Relaxed structures from a DFT study of these cases:
- a single Mo adatom on Si(111), with one CH3 on each top Si atom
- a 2-atom Mo cluster on Si(111), with one CH3 on each top Si atom
- a 3-atom Mo cluster on Si(111), with one CH3 on each top Si atom
- a 4-atom Mo cluster on Si(111), with one CH3 on each top Si atom
- a 5-atom Mo cluster on Si(111), with one CH3 on each top Si atom
- a 6-atom Mo cluster on Si(111), with one CH3 on each top Si atom

They can include metastable forms and reference structures, such as a clean host or a free molecule. Learned potentials proposed many of the starting structures, and made any amorphous part.

A slab (C9H36Mo4Si54), relaxed in PBEsol with the first 27 atoms held:
103
Lattice="11.531 0 0 -5.7655 9.9861 0 0 0 29.4" pbc="T T F"
H 1.919 1.111 2
H 5.762 1.111 2
H 9.606 1.111 2
H -0.003 4.44 2
H 3.841 4.44 2
H 7.684 4.44 2
H -1.925 7.769 2
H 1.919 7.769 2
H 5.762 7.769 2
Si 1.919 1.111 3.496
Si 5.762 1.111 3.496
Si 9.606 1.111 3.496
Si -0.003 4.44 3.496
Si 3.841 4.44 3.496
Si 7.684 4.44 3.496
Si -1.925 7.769 3.496
Si 1.919 7.769 3.496
Si 5.762 7.769 3.496
Si 3.841 0.002 4.28
Si 7.684 0.002 4.28
Si 11.528 0.002 4.28
Si 1.919 3.33 4.28
Si 5.762 3.33 4.28
Si 9.606 3.33 4.28
Si -0.003 6.659 4.28
Si 3.841 6.659 4.28
Si 7.684 6.659 4.28
Si 3.842 0 6.625
Si 7.685 0.001 6.627
Si 11.527 0.001 6.628
Si -1.922 3.332 6.624
Si 1.922 3.33 6.623
Si 5.758 3.33 6.619
Si -0.002 6.659 6.624
Si 3.838 6.663 6.627
Si 7.684 6.658 6.625
Si 0.001 2.222 7.401
Si 3.841 2.218 7.404
Si 7.681 2.224 7.389
Si 1.919 5.548 7.402
Si 5.759 5.548 7.393
Si -1.925 5.55 7.402
Si -3.846 8.877 7.403
Si -0.002 8.877 7.404
Si 3.841 8.88 7.419
Si 0.01 2.231 9.748
Si 7.664 2.23 9.73
Si 5.757 5.533 9.737
Si -1.924 5.55 9.748
Si 1.919 5.552 9.748
Si 3.837 2.217 9.75
Si -3.835 8.882 9.751
Si -0.001 8.877 9.751
Si 3.835 8.88 9.776
Si 1.919 1.109 10.55
Si 5.76 1.108 10.539
Si 9.597 1.142 10.492
Si -0.003 4.446 10.542
Si 3.834 4.434 10.539
Si 7.684 4.443 10.533
Si -1.919 7.765 10.543
Si 5.773 7.753 10.502
Si 1.912 7.763 10.554
C 1.968 1.098 12.45
C 5.799 1.11 12.444
C 9.591 1.232 12.406
C -0.008 4.447 12.449
C 3.829 4.41 12.444
C 7.67 4.452 12.44
C 5.808 7.669 12.422
C -1.908 7.763 12.448
C 1.894 7.723 12.456
H 10.326 0.413 12.715
H 9.93 2.23 12.732
H 6.453 0.309 12.824
H 2.702 0.358 12.806
H 8.566 1.028 12.779
H 2.268 2.082 12.844
H 6.174 2.072 12.829
H 0.589 3.611 12.847
H 4.484 3.612 12.827
H 8.282 3.632 12.846
H 2.813 4.225 12.826
H 6.647 4.334 12.829
H -1.033 4.352 12.84
H 0.416 5.385 12.841
H 8.08 5.398 12.83
H 6.465 6.848 12.752
H -1.275 6.949 12.834
H 2.46 6.856 12.835
H 4.757 7.497 12.767
H 0.865 7.645 12.84
H -1.515 8.714 12.841
H 6.18 8.667 12.789
H 0.997 0.831 12.908
H 4.793 0.95 12.861
H 4.174 5.367 12.865
H -2.922 7.626 12.855
H 2.362 8.619 12.904
Mo 9.972 0.315 14.713
Mo 5.238 8.514 14.723
Mo 3.65 8.787 16.844
Mo 5.394 9.801 17.057

A slab (C9H36Mo4Si54), relaxed in rev-vdW-DF2 with the first 27 atoms held:
103
Lattice="11.531 0 0 -5.7655 9.9861 0 0 0 29.4" pbc="T T F"
H 1.919 1.111 2
H 5.762 1.111 2
H 9.606 1.111 2
H -0.003 4.44 2
H 3.841 4.44 2
H 7.684 4.44 2
H -1.925 7.769 2
H 1.919 7.769 2
H 5.762 7.769 2
Si 1.919 1.111 3.496
Si 5.762 1.111 3.496
Si 9.606 1.111 3.496
Si -0.003 4.44 3.496
Si 3.841 4.44 3.496
Si 7.684 4.44 3.496
Si -1.925 7.769 3.496
Si 1.919 7.769 3.496
Si 5.762 7.769 3.496
Si 3.841 0.002 4.28
Si 7.684 0.002 4.28
Si 11.528 0.002 4.28
Si 1.919 3.33 4.28
Si 5.762 3.33 4.28
Si 9.606 3.33 4.28
Si -0.003 6.659 4.28
Si 3.841 6.659 4.28
Si 7.684 6.659 4.28
Si 3.842 0.001 6.635
Si 7.685 0 6.638
Si 11.528 0.002 6.639
Si -1.923 3.332 6.636
Si 1.922 3.331 6.635
Si 5.758 3.33 6.63
Si -0.003 6.659 6.636
Si 3.838 6.662 6.638
Si 7.685 6.658 6.636
Si 0.001 2.222 7.423
Si 3.841 2.219 7.428
Si 7.681 2.224 7.413
Si 1.918 5.549 7.427
Si 5.76 5.547 7.417
Si -1.925 5.55 7.427
Si -3.845 8.878 7.425
Si -0.002 8.877 7.428
Si 3.842 8.88 7.439
Si 0.009 2.23 9.779
Si 3.839 2.218 9.785
Si 7.666 2.229 9.764
Si -1.924 5.55 9.785
Si 5.758 5.534 9.77
Si 1.919 5.551 9.783
Si -3.835 8.882 9.782
Si -0.001 8.877 9.784
Si 3.836 8.878 9.806
Si 9.598 1.138 10.532
Si 5.774 7.755 10.542
Si 1.919 1.11 10.586
Si 5.761 1.108 10.58
Si -0.003 4.445 10.585
Si 3.835 4.435 10.581
Si 7.684 4.442 10.575
Si -1.92 7.766 10.585
Si 1.912 7.764 10.59
C 1.949 1.099 12.497
C 5.794 1.11 12.496
C 9.585 1.227 12.454
C -0.006 4.443 12.502
C 3.831 4.417 12.496
C 7.67 4.449 12.494
C 1.899 7.74 12.503
C 5.813 7.669 12.47
C -1.914 7.766 12.501
H 10.299 0.42 12.796
H 8.563 1.037 12.827
H 9.928 2.219 12.785
H 6.459 6.843 12.798
H 4.771 7.505 12.825
H 2.652 0.339 12.869
H 6.434 0.301 12.88
H 0.965 0.864 12.934
H 4.786 0.963 12.911
H 2.269 2.072 12.896
H 6.18 2.063 12.885
H 0.575 3.598 12.9
H 4.473 3.614 12.884
H 8.266 3.619 12.899
H 2.815 4.25 12.882
H 6.647 4.347 12.883
H -1.03 4.364 12.896
H 0.433 5.37 12.898
H 4.191 5.369 12.912
H 8.094 5.384 12.887
H -1.295 6.946 12.891
H 2.474 6.887 12.893
H -2.929 7.645 12.905
H 0.874 7.658 12.893
H 2.354 8.648 12.933
H 6.198 8.645 12.853
H -1.508 8.71 12.895
Mo 9.957 0.307 14.868
Mo 5.232 8.501 14.882
Mo 3.638 8.78 17.024
Mo 5.392 9.8 17.23

A slab (C9H36Mo5Si54), relaxed in r2SCAN+rVV10 with the first 27 atoms held:
104
Lattice="11.531 0 0 -5.7655 9.9861 0 0 0 29.4" pbc="T T F"
H 1.919 1.111 2
H 5.762 1.111 2
H 9.606 1.111 2
H -0.003 4.44 2
H 3.841 4.44 2
H 7.684 4.44 2
H -1.925 7.769 2
H 1.919 7.769 2
H 5.762 7.769 2
Si 1.919 1.111 3.496
Si 5.762 1.111 3.496
Si 9.606 1.111 3.496
Si -0.003 4.44 3.496
Si 3.841 4.44 3.496
Si 7.684 4.44 3.496
Si -1.925 7.769 3.496
Si 1.919 7.769 3.496
Si 5.762 7.769 3.496
Si 3.841 0.002 4.28
Si 7.684 0.002 4.28
Si 11.528 0.002 4.28
Si 1.919 3.33 4.28
Si 5.762 3.33 4.28
Si 9.606 3.33 4.28
Si -0.003 6.659 4.28
Si 3.841 6.659 4.28
Si 7.684 6.659 4.28
Si 3.837 0.003 6.633
Si 7.678 0.007 6.636
Si 11.526 0.002 6.633
Si 1.918 3.333 6.63
Si 5.76 3.332 6.635
Si 9.6 3.33 6.636
Si -0.002 6.66 6.63
Si 3.836 6.658 6.627
Si 7.684 6.661 6.633
Si -0.006 2.224 7.42
Si 3.835 2.224 7.425
Si 7.676 2.226 7.445
Si -1.925 5.553 7.422
Si 1.916 5.551 7.426
Si 5.756 5.555 7.418
Si -3.852 8.881 7.428
Si -0.009 8.878 7.423
Si 3.832 8.876 7.414
Si 0.012 2.235 9.771
Si 3.839 2.228 9.776
Si 7.668 2.228 9.81
Si -1.919 5.564 9.773
Si 1.919 5.554 9.779
Si 5.742 5.562 9.769
Si -3.851 8.884 9.781
Si -0.008 8.881 9.773
Si 3.831 8.858 9.763
Si 9.618 1.099 10.513
Si 7.673 4.476 10.546
Si 1.919 1.116 10.581
Si 5.739 1.104 10.589
Si 3.835 4.443 10.586
Si -0.005 4.45 10.582
Si -1.931 7.778 10.582
Si 1.903 7.771 10.584
Si 5.755 7.777 10.581
C 9.64 1.05 12.438
C 1.911 1.113 12.487
C 5.656 1.054 12.483
C 0.044 4.441 12.483
C 3.863 4.451 12.488
C 7.706 4.568 12.454
C -1.947 7.761 12.488
C 1.88 7.753 12.486
C 5.716 7.792 12.487
H 8.56 0.925 12.732
H 10.239 0.209 12.802
H 4.62 0.945 12.811
H 10.057 2.021 12.775
H 0.708 3.653 12.845
H 8.498 3.86 12.778
H 7.966 5.575 12.786
H 6.23 0.218 12.89
H 2.472 0.262 12.878
H 0.895 1.05 12.882
H 2.365 2.023 12.883
H 6.06 1.96 12.948
H 4.503 3.657 12.88
H -0.936 4.262 12.933
H 2.862 4.309 12.899
H 6.737 4.266 12.885
H 0.417 5.391 12.869
H 4.246 5.399 12.868
H -1.404 6.899 12.878
H 2.5 6.945 12.878
H 6.258 6.943 12.906
H 0.864 7.601 12.854
H -2.969 7.716 12.869
H 4.691 7.745 12.86
H -1.481 8.661 12.893
H 2.24 8.69 12.919
H 6.175 8.702 12.881
Mo 8.959 1.567 14.677
Mo 7.924 3.541 14.879
Mo 6.606 2.137 16.149
Mo 8.469 0.449 16.652
Mo 8.493 2.601 17.312

A slab (C9H36Mo5Si54), relaxed in r2SCAN+rVV10 with the first 27 atoms held:
104
Lattice="11.531 0 0 -5.7655 9.9861 0 0 0 29.4" pbc="T T F"
H 1.919 1.111 2
H 5.762 1.111 2
H 9.606 1.111 2
H -0.003 4.44 2
H 3.841 4.44 2
H 7.684 4.44 2
H -1.925 7.769 2
H 1.919 7.769 2
H 5.762 7.769 2
Si 1.919 1.111 3.496
Si 5.762 1.111 3.496
Si 9.606 1.111 3.496
Si -0.003 4.44 3.496
Si 3.841 4.44 3.496
Si 7.684 4.44 3.496
Si -1.925 7.769 3.496
Si 1.919 7.769 3.496
Si 5.762 7.769 3.496
Si 3.841 0.002 4.28
Si 7.684 0.002 4.28
Si 11.528 0.002 4.28
Si 1.919 3.33 4.28
Si 5.762 3.33 4.28
Si 9.606 3.33 4.28
Si -0.003 6.659 4.28
Si 3.841 6.659 4.28
Si 7.684 6.659 4.28
Si 3.837 0.004 6.632
Si 7.681 0.003 6.636
Si 1.92 3.33 6.625
Si 5.758 3.333 6.631
Si 9.603 3.334 6.633
Si -0.008 6.662 6.633
Si 3.838 6.66 6.634
Si 7.681 6.66 6.633
Si 5.759 9.985 6.634
Si -0.003 2.224 7.411
Si 3.836 2.224 7.425
Si 7.677 2.226 7.424
Si 1.912 5.548 7.415
Si -1.931 5.553 7.429
Si 5.757 5.552 7.428
Si -3.85 8.88 7.427
Si -0.01 8.883 7.427
Si 3.834 8.879 7.434
Si 0.02 2.237 9.759
Si 3.841 2.226 9.776
Si 7.665 2.24 9.777
Si 1.915 5.532 9.764
Si -1.932 5.558 9.783
Si 5.758 5.555 9.78
Si -3.851 8.882 9.779
Si -0.02 8.888 9.781
Si 3.835 8.873 9.794
Si 9.612 1.139 10.505
Si 1.891 7.75 10.541
Si 1.921 1.114 10.58
Si 5.752 1.119 10.591
Si -0.015 4.447 10.579
Si 3.837 4.444 10.581
Si 7.677 4.454 10.591
Si -1.935 7.774 10.59
Si 5.763 7.771 10.588
C 9.637 1.181 12.431
C 1.917 1.111 12.484
C 5.696 1.164 12.488
C -0.028 4.414 12.485
C 3.806 4.464 12.486
C 7.657 4.46 12.494
C 1.837 7.709 12.451
C -1.931 7.77 12.495
C 5.788 7.758 12.491
H 8.559 1.127 12.742
H 10.215 0.286 12.754
H 4.671 1.037 12.841
H 10.097 2.106 12.794
H 2.548 6.969 12.836
H 0.829 7.484 12.809
H 2.123 8.733 12.785
H 2.536 0.299 12.87
H 0.911 0.976 12.886
H 2.311 2.049 12.88
H 6.061 2.122 12.864
H 0.554 3.575 12.869
H 4.392 3.642 12.899
H 8.215 3.622 12.916
H -1.046 4.32 12.869
H 2.786 4.37 12.862
H 6.636 4.392 12.874
H 0.395 5.328 12.905
H 4.223 5.396 12.873
H 8.096 5.38 12.884
H -1.389 6.906 12.884
H 6.353 6.903 12.868
H -2.947 7.727 12.89
H 4.782 7.708 12.915
H -1.451 8.666 12.894
H 6.251 8.663 12.888
H 6.306 0.388 12.962
Mo 9.162 0.575 14.685
Mo 2.361 8.592 14.929
Mo 1.305 9.929 16.486
Mo 9.044 1.562 16.782
Mo 3.346 9.355 17.282

A slab (C9H36Mo5Si54), relaxed in r2SCAN+rVV10 with the first 27 atoms held:
104
Lattice="11.531 0 0 -5.7655 9.9861 0 0 0 29.4" pbc="T T F"
H 1.919 1.111 2
H 5.762 1.111 2
H 9.606 1.111 2
H -0.003 4.44 2
H 3.841 4.44 2
H 7.684 4.44 2
H -1.925 7.769 2
H 1.919 7.769 2
H 5.762 7.769 2
Si 1.919 1.111 3.496
Si 5.762 1.111 3.496
Si 9.606 1.111 3.496
Si -0.003 4.44 3.496
Si 3.841 4.44 3.496
Si 7.684 4.44 3.496
Si -1.925 7.769 3.496
Si 1.919 7.769 3.496
Si 5.762 7.769 3.496
Si 3.841 0.002 4.28
Si 7.684 0.002 4.28
Si 11.528 0.002 4.28
Si 1.919 3.33 4.28
Si 5.762 3.33 4.28
Si 9.606 3.33 4.28
Si -0.003 6.659 4.28
Si 3.841 6.659 4.28
Si 7.684 6.659 4.28
Si 3.843 0.003 6.622
Si 7.688 0.003 6.631
Si 11.526 0 6.631
Si 1.92 3.329 6.625
Si 5.761 3.33 6.626
Si 9.606 3.33 6.627
Si -0.005 6.659 6.627
Si 3.84 6.66 6.63
Si 7.685 6.657 6.627
Si -0.001 2.221 7.407
Si 3.841 2.218 7.408
Si 7.682 2.224 7.409
Si -1.925 5.549 7.413
Si 1.917 5.548 7.406
Si 5.761 5.548 7.41
Si -3.842 8.879 7.4
Si -0.002 8.88 7.404
Si 3.84 8.876 7.428
Si -3.829 8.888 9.745
Si 0.001 2.223 9.752
Si 3.843 2.218 9.754
Si 7.683 2.224 9.754
Si -1.926 5.547 9.763
Si 1.916 5.539 9.753
Si 5.765 5.535 9.759
Si -0.013 8.89 9.752
Si 3.845 8.884 9.789
Si 9.608 1.129 10.546
Si 3.838 4.433 10.546
Si 1.9 7.764 10.521
Si 5.791 7.762 10.515
Si 1.92 1.115 10.552
Si 5.766 1.118 10.556
Si -0.006 4.437 10.554
Si 7.686 4.437 10.562
Si -1.921 7.766 10.552
C 9.598 1.174 12.442
C 3.81 4.391 12.443
C 1.808 7.711 12.444
C 5.875 7.761 12.432
C 1.914 1.092 12.458
C 5.764 1.126 12.46
C -0.016 4.421 12.461
C 7.671 4.453 12.468
C -1.905 7.773 12.46
H 2.519 0.269 12.842
H 0.9 0.98 12.848
H 8.591 1.038 12.84
H 6.134 2.078 12.843
H 9.981 2.125 12.816
H 4.448 3.594 12.828
H 2.798 4.211 12.812
H -1.035 4.322 12.841
H 2.401 6.834 12.758
H -1.343 6.922 12.849
H 6.552 6.98 12.789
H 4.82 7.549 12.762
H 0.768 7.606 12.76
H 2.246 8.65 12.841
H -1.45 8.686 12.849
H 6.212 8.75 12.767
H 6.4 0.34 12.874
H 10.205 0.378 12.879
H 4.755 0.979 12.852
H 2.323 2.019 12.863
H 0.569 3.587 12.851
H 8.211 3.596 12.874
H 6.651 4.42 12.858
H 0.403 5.341 12.872
H 4.15 5.325 12.901
H 8.144 5.356 12.858
H -2.916 7.708 12.867
Mo 2.723 7.743 14.837
Mo 4.977 7.889 14.818
Mo 3.409 9.586 16.04
Mo 4.312 6.119 16.142
Mo 3.863 7.893 17.45

A slab (C9H36Mo5Si54), relaxed in r2SCAN+rVV10 with the first 27 atoms held:
104
Lattice="11.531 0 0 -5.7655 9.9861 0 0 0 29.4" pbc="T T F"
H 1.919 1.111 2
H 5.762 1.111 2
H 9.606 1.111 2
H -0.003 4.44 2
H 3.841 4.44 2
H 7.684 4.44 2
H -1.925 7.769 2
H 1.919 7.769 2
H 5.762 7.769 2
Si 1.919 1.111 3.496
Si 5.762 1.111 3.496
Si 9.606 1.111 3.496
Si -0.003 4.44 3.496
Si 3.841 4.44 3.496
Si 7.684 4.44 3.496
Si -1.925 7.769 3.496
Si 1.919 7.769 3.496
Si 5.762 7.769 3.496
Si 3.841 0.002 4.28
Si 7.684 0.002 4.28
Si 11.528 0.002 4.28
Si 1.919 3.33 4.28
Si 5.762 3.33 4.28
Si 9.606 3.33 4.28
Si -0.003 6.659 4.28
Si 3.841 6.659 4.28
Si 7.684 6.659 4.28
Si -0.002 0.001 6.63
Si 7.684 0.006 6.624
Si -1.923 3.33 6.626
Si 1.92 3.331 6.627
Si 5.763 3.329 6.621
Si -3.845 6.66 6.63
Si -0.003 6.659 6.627
Si 3.838 6.659 6.626
Si -1.926 9.984 6.63
Si 0 2.221 7.412
Si 3.843 2.22 7.403
Si 7.684 2.225 7.406
Si -1.924 5.547 7.41
Si 1.918 5.549 7.413
Si 5.761 5.547 7.399
Si -3.849 8.877 7.426
Si 0.001 8.879 7.407
Si 3.838 8.88 7.405
Si 3.854 2.223 9.749
Si 5.763 5.526 9.744
Si -0.012 2.228 9.762
Si 7.683 2.224 9.751
Si -1.924 5.546 9.757
Si 1.916 5.548 9.762
Si -3.843 8.87 9.787
Si 0 8.878 9.752
Si 3.828 8.882 9.752
Si 1.925 1.126 10.523
Si 9.599 1.114 10.543
Si 5.742 7.744 10.51
Si 5.77 1.108 10.55
Si -0.004 4.443 10.563
Si 3.836 4.437 10.551
Si 7.688 4.44 10.555
Si -1.909 7.761 10.55
Si 1.916 7.766 10.555
C 2.016 1.182 12.446
C 9.575 1.161 12.438
C 5.649 7.713 12.427
C -1.862 7.751 12.448
C 5.793 1.111 12.456
C -0.008 4.443 12.468
C 3.837 4.424 12.458
C 7.66 4.472 12.459
C 1.922 7.766 12.463
H 2.671 0.349 12.748
H 4.606 7.583 12.731
H 6.046 8.717 12.729
H 6.421 0.304 12.837
H 0.985 1.04 12.841
H 8.576 0.966 12.831
H 2.432 2.135 12.778
H 6.191 2.052 12.84
H 9.888 2.142 12.802
H 4.427 3.592 12.847
H 6.646 4.334 12.839
H 8.03 5.426 12.844
H -1.273 6.91 12.821
H 6.28 6.915 12.839
H -1.413 8.667 12.839
H 10.256 0.437 12.893
H 4.794 0.974 12.873
H 0.551 3.598 12.876
H 8.282 3.68 12.878
H 2.822 4.332 12.851
H -1.026 4.379 12.858
H 4.262 5.345 12.861
H 0.439 5.359 12.859
H 2.478 6.911 12.853
H -2.858 7.678 12.894
H 0.907 7.706 12.858
H 2.381 8.675 12.858
Mo 1.582 0.343 14.835
Mo 6.06 8.474 14.816
Mo -0.302 0.67 16.129
Mo -3.559 8.095 16.053
Mo -4.788 9.359 17.449

A slab (C9H36Mo5Si54), relaxed in r2SCAN+rVV10 with the first 27 atoms held:
104
Lattice="11.531 0 0 -5.7655 9.9861 0 0 0 29.4" pbc="T T F"
H 1.919 1.111 2
H 5.762 1.111 2
H 9.606 1.111 2
H -0.003 4.44 2
H 3.841 4.44 2
H 7.684 4.44 2
H -1.925 7.769 2
H 1.919 7.769 2
H 5.762 7.769 2
Si 1.919 1.111 3.496
Si 5.762 1.111 3.496
Si 9.606 1.111 3.496
Si -0.003 4.44 3.496
Si 3.841 4.44 3.496
Si 7.684 4.44 3.496
Si -1.925 7.769 3.496
Si 1.919 7.769 3.496
Si 5.762 7.769 3.496
Si 3.841 0.002 4.28
Si 7.684 0.002 4.28
Si 11.528 0.002 4.28
Si 1.919 3.33 4.28
Si 5.762 3.33 4.28
Si 9.606 3.33 4.28
Si -0.003 6.659 4.28
Si 3.841 6.659 4.28
Si 7.684 6.659 4.28
Si 3.837 0.001 6.622
Si 7.686 0.005 6.624
Si 11.528 0.003 6.623
Si 1.919 3.337 6.636
Si 5.766 3.333 6.628
Si 9.602 3.326 6.627
Si 0.011 6.649 6.637
Si -3.842 6.662 6.621
Si 3.838 6.658 6.636
Si -0.005 2.221 7.406
Si 3.843 2.221 7.402
Si 7.681 2.219 7.422
Si -1.924 5.548 7.395
Si 5.769 5.556 7.405
Si -3.85 8.877 7.407
Si -0.004 8.878 7.384
Si 3.843 8.882 7.405
Si 1.932 5.544 7.471
Si 3.824 2.21 9.748
Si -1.938 5.538 9.735
Si -0.031 8.887 9.718
Si 3.811 8.879 9.748
Si -0.023 2.212 9.751
Si 7.669 2.214 9.777
Si 5.765 5.554 9.754
Si -3.871 8.864 9.756
Si 1.885 5.567 9.861
Si 1.904 1.102 10.52
Si 3.85 4.428 10.549
Si -1.936 7.759 10.508
Si 5.729 7.775 10.547
Si 5.743 1.099 10.563
Si 9.596 1.104 10.56
Si -0.04 4.415 10.581
Si 7.683 4.436 10.558
Si 1.869 7.809 10.568
H 5.213 3.591 12.272
C 1.988 1.133 12.414
C 4.406 4.315 12.405
C -1.827 7.762 12.416
C 1.884 7.944 12.444
C 5.771 1.009 12.475
C 9.636 1.129 12.465
C -0.034 4.356 12.468
C 7.774 4.451 12.462
C 5.751 7.842 12.455
H 2.982 7.825 12.64
H 4.879 5.235 12.736
H -0.777 7.985 12.703
H 1.656 8.977 12.713
H 5.398 0.047 12.827
H 2.998 0.922 12.77
H 10.66 1.042 12.834
H 6.791 1.119 12.849
H 1.691 2.111 12.832
H 9.23 2.066 12.849
H -0.445 3.414 12.838
H 8.805 4.31 12.787
H 5.517 8.851 12.798
H 9.054 0.309 12.888
H 1.313 0.408 12.874
H 5.161 1.777 12.948
H 7.18 3.654 12.911
H -0.823 5.061 12.871
H 7.42 5.398 12.871
H -2.161 6.834 12.884
H 4.995 7.168 12.877
H 6.724 7.558 12.862
H -2.399 8.572 12.874
Mo 2.09 4.423 13.146
H 3.932 3.825 13.333
Mo 0.579 6.452 13.43
H 1.501 3.343 14.395
Mo 2.792 6.781 14.591
Mo 1.994 4.883 15.466
Mo 0.681 7.009 15.62
H 2.048 8.282 15.697

A slab (C9H36Mo5Si54, net moment 0.1 μB), relaxed in PBEsol with the first 27 atoms held:
104
Lattice="11.531 0 0 -5.7655 9.9861 0 0 0 29.4" pbc="T T F"
H 1.919 1.111 2
H 5.762 1.111 2
H 9.606 1.111 2
H -0.003 4.44 2
H 3.841 4.44 2
H 7.684 4.44 2
H -1.925 7.769 2
H 1.919 7.769 2
H 5.762 7.769 2
Si 1.919 1.111 3.496
Si 5.762 1.111 3.496
Si 9.606 1.111 3.496
Si -0.003 4.44 3.496
Si 3.841 4.44 3.496
Si 7.684 4.44 3.496
Si -1.925 7.769 3.496
Si 1.919 7.769 3.496
Si 5.762 7.769 3.496
Si 3.841 0.002 4.28
Si 7.684 0.002 4.28
Si 11.528 0.002 4.28
Si 1.919 3.33 4.28
Si 5.762 3.33 4.28
Si 9.606 3.33 4.28
Si -0.003 6.659 4.28
Si 3.841 6.659 4.28
Si 7.684 6.659 4.28
Si -0.001 0 6.629
Si 7.684 0.007 6.622
Si -1.922 3.33 6.624
Si 1.919 3.331 6.625
Si 5.763 3.33 6.618
Si -3.845 6.661 6.628
Si -0.004 6.659 6.624
Si 3.837 6.66 6.624
Si -1.928 9.983 6.628
Si 0 2.22 7.407
Si 3.843 2.22 7.393
Si 7.685 2.226 7.399
Si -1.924 5.548 7.403
Si 1.917 5.549 7.403
Si 5.76 5.548 7.389
Si -3.849 8.877 7.425
Si 0 8.88 7.397
Si 3.838 8.881 7.398
Si 3.855 2.224 9.738
Si 7.686 2.226 9.742
Si -1.924 5.549 9.748
Si 1.914 5.549 9.749
Si 5.763 5.523 9.732
Si -0.002 8.88 9.739
Si 3.827 8.882 9.743
Si -0.014 2.231 9.757
Si -3.845 8.87 9.787
Si 1.925 1.131 10.512
Si 5.771 1.109 10.534
Si 9.6 1.113 10.536
Si 3.834 4.438 10.535
Si 7.688 4.442 10.542
Si 5.737 7.739 10.499
Si -1.908 7.763 10.543
Si 1.914 7.766 10.537
Si -0.004 4.446 10.551
C 5.801 1.114 12.44
C 2.043 1.196 12.438
C 9.566 1.175 12.432
C 3.833 4.431 12.442
C 7.652 4.481 12.445
C 5.621 7.712 12.419
C -1.836 7.752 12.443
C 1.915 7.763 12.445
C -0.01 4.449 12.457
H 2.738 0.369 12.709
H 4.554 7.63 12.695
H 6.078 8.722 12.694
H 6.468 0.324 12.818
H 8.568 0.917 12.82
H 1.001 1.015 12.84
H 6.166 2.079 12.824
H 2.445 2.172 12.754
H 9.811 2.19 12.782
H 4.458 3.613 12.836
H 2.811 4.304 12.835
H 6.636 4.285 12.822
H -1.039 4.371 12.842
H 0.428 5.38 12.848
H 4.229 5.376 12.843
H 7.968 5.465 12.832
H -1.241 6.898 12.803
H 2.504 6.917 12.837
H 6.219 6.88 12.848
H 0.891 7.665 12.837
H -1.366 8.674 12.824
H 2.344 8.696 12.845
H 10.302 0.5 12.91
H 4.801 0.935 12.862
H 0.562 3.603 12.872
H 8.322 3.72 12.873
H -2.836 7.688 12.912
Mo 1.632 0.333 14.742
Mo 6.026 8.476 14.719
Mo -3.652 8.003 15.899
Mo -0.19 0.75 15.988
Mo -4.775 9.346 17.325

A slab (C9H36Mo5Si54), relaxed in rev-vdW-DF2 with the first 27 atoms held:
104
Lattice="11.531 0 0 -5.7655 9.9861 0 0 0 29.4" pbc="T T F"
H 1.919 1.111 2
H 5.762 1.111 2
H 9.606 1.111 2
H -0.003 4.44 2
H 3.841 4.44 2
H 7.684 4.44 2
H -1.925 7.769 2
H 1.919 7.769 2
H 5.762 7.769 2
Si 1.919 1.111 3.496
Si 5.762 1.111 3.496
Si 9.606 1.111 3.496
Si -0.003 4.44 3.496
Si 3.841 4.44 3.496
Si 7.684 4.44 3.496
Si -1.925 7.769 3.496
Si 1.919 7.769 3.496
Si 5.762 7.769 3.496
Si 3.841 0.002 4.28
Si 7.684 0.002 4.28
Si 11.528 0.002 4.28
Si 1.919 3.33 4.28
Si 5.762 3.33 4.28
Si 9.606 3.33 4.28
Si -0.003 6.659 4.28
Si 3.841 6.659 4.28
Si 7.684 6.659 4.28
Si 7.684 0.005 6.634
Si 11.529 0.001 6.639
Si -1.924 3.331 6.635
Si 1.92 3.332 6.636
Si 5.764 3.329 6.63
Si -3.846 6.661 6.639
Si -0.003 6.659 6.636
Si 3.838 6.659 6.635
Si -1.927 9.984 6.639
Si -0.001 2.222 7.427
Si 3.843 2.22 7.419
Si 7.684 2.224 7.423
Si -1.924 5.548 7.427
Si 1.917 5.549 7.429
Si 5.761 5.546 7.415
Si -3.849 8.878 7.443
Si 0 8.879 7.424
Si 3.838 8.879 7.423
Si -0.014 2.231 9.785
Si 3.853 2.224 9.774
Si 7.683 2.225 9.777
Si -1.925 5.549 9.782
Si 1.915 5.549 9.787
Si 5.763 5.527 9.768
Si -3.845 8.873 9.812
Si -0.001 8.879 9.778
Si 3.829 8.881 9.778
Si 5.743 7.744 10.543
Si 1.922 1.129 10.552
Si 5.769 1.109 10.579
Si 9.6 1.114 10.571
Si -0.005 4.445 10.592
Si 3.836 4.439 10.58
Si 7.687 4.441 10.583
Si -1.912 7.764 10.58
Si 1.915 7.767 10.584
C 5.794 1.113 12.495
C 2.017 1.199 12.485
C 9.587 1.151 12.477
C -0.01 4.446 12.508
C 3.836 4.43 12.497
C 7.664 4.47 12.497
C 5.654 7.693 12.47
C -1.874 7.756 12.489
C 1.917 7.766 12.502
H 2.699 0.38 12.791
H 9.877 2.146 12.848
H 2.414 2.172 12.804
H 4.6 7.592 12.771
H 6.092 8.684 12.793
H 6.443 0.312 12.879
H 10.299 0.436 12.92
H 8.59 0.921 12.878
H 0.985 1.033 12.889
H 4.79 0.954 12.914
H 6.174 2.069 12.883
H 0.564 3.604 12.919
H 4.444 3.603 12.891
H 8.313 3.686 12.915
H 2.815 4.321 12.892
H 6.648 4.302 12.883
H -1.034 4.367 12.898
H 0.427 5.375 12.901
H 4.248 5.366 12.9
H 8.014 5.438 12.886
H -1.275 6.916 12.87
H 2.49 6.914 12.896
H 6.257 6.859 12.871
H -2.88 7.672 12.93
H 0.895 7.689 12.897
H -1.433 8.684 12.882
H 2.363 8.689 12.9
Mo 1.587 0.374 14.912
Mo 6.044 8.469 14.897
Mo -0.272 0.746 16.147
Mo -3.612 8.063 16.096
Mo -4.808 9.385 17.515
